Relaxed crystal structures

SrSbSe2F (P4/nmm), relaxed in vdW-DF3-opt2:
{"group": "P4/nmm", "origin": 2, "cell": {"a": 4.097, "c": 14.315}, "sites": [["Sr", "2c", 0.25, 0.25, 0.0993], ["Sb", "2c", 0.25, 0.25, 0.6308], ["Se", "2c", 0.25, 0.25, 0.3923], ["Se", "2c", 0.25, 0.25, 0.8092], ["F", "2a", 0.75, 0.25, 0]]}
